Relaxed surfaces of OPb2S (P4/nmm)

Miller indices refer to the conventional cell with roughly a = 4.0 Å, c = 11.6 Å. A slab's termination, or an adsorbate's site, needn't be the most stable one. Unless it was free, the lattice is the bulk crystal's, which may come from another functional.

A (001) slab (2 O, 4 Pb and 2 S atoms), relaxed in r2SCAN+rVV10 with the first 3 atoms held:
8
Lattice="4.0196 0 0 0 4.0196 0 0 0 22.9039" pbc="T T F"
S 1.005 1.005 9.844
Pb 3.015 3.015 10.383
Pb 1.005 1.005 13.383
Pb 1.005 1.005 7.184
S 3.015 3.015 7.709
O 3.015 1.005 14.561
O 1.005 3.015 14.561
Pb 3.015 3.015 15.735

A (103) slab (10 O, 20 Pb and 10 S atoms), relaxed in r2SCAN+rVV10:
40
Lattice="4.0196 0 0 0 16.6521 0 0 0 28.5678" pbc="T T F"
S 1.005 2.438 6.478
Pb 3.015 0.876 7.562
Pb 3.015 11.08 7.701
Pb 1.005 4.104 8.438
O 1.005 11.689 8.611
S 3.015 2.702 9.649
O 3.015 9.884 9.552
S 1.005 16.182 9.625
Pb 3.015 7.533 9.861
Pb 1.005 10.604 10.585
O 1.005 8.267 10.687
Pb 3.015 14.516 10.746
Pb 1.005 1.268 11.605
O 3.015 6.943 12.086
Pb 3.015 4.726 12.748
S 1.005 13.291 12.743
S 3.015 16.327 12.766
Pb 1.005 7.79 12.938
O 1.005 5.586 13.515
Pb 3.015 11.592 13.877
Pb 1.005 15.078 14.691
O 3.015 4.432 15.053
Pb 3.015 2.227 15.63
Pb 1.005 5.292 15.819
S 1.005 10.343 15.802
S 3.015 13.379 15.825
O 1.005 3.075 16.482
Pb 3.015 8.75 16.963
Pb 1.005 12.154 17.822
O 3.015 1.751 17.881
Pb 3.015 16.066 17.983
Pb 1.005 2.485 18.706
S 1.005 7.316 18.919
S 3.015 10.488 18.943
O 1.005 0.133 19.016
O 3.015 14.981 19.957
Pb 3.015 5.914 20.13
Pb 1.005 15.59 20.866
Pb 1.005 9.142 21.006
S 3.015 7.579 22.09

A (001) slab (4 O, 8 Pb and 4 S atoms), relaxed in r2SCAN+rVV10 with the first 8 atoms held:
16
Lattice="4.0196 0 0 0 4.0196 0 0 0 34.3878" pbc="T T F"
Pb 1.005 1.005 13.383
O 3.015 1.005 14.538
O 1.005 3.015 14.538
Pb 3.015 3.015 15.694
Pb 1.005 1.005 18.694
S 3.015 3.015 19.232
S 1.005 1.005 21.328
Pb 3.015 3.015 21.867
Pb 1.005 1.005 7.032
S 3.015 3.015 7.557
S 1.005 1.005 9.692
Pb 3.015 3.015 10.231
Pb 1.005 1.005 25.032
O 3.015 1.005 26.209
O 1.005 3.015 26.209
Pb 3.015 3.015 27.384
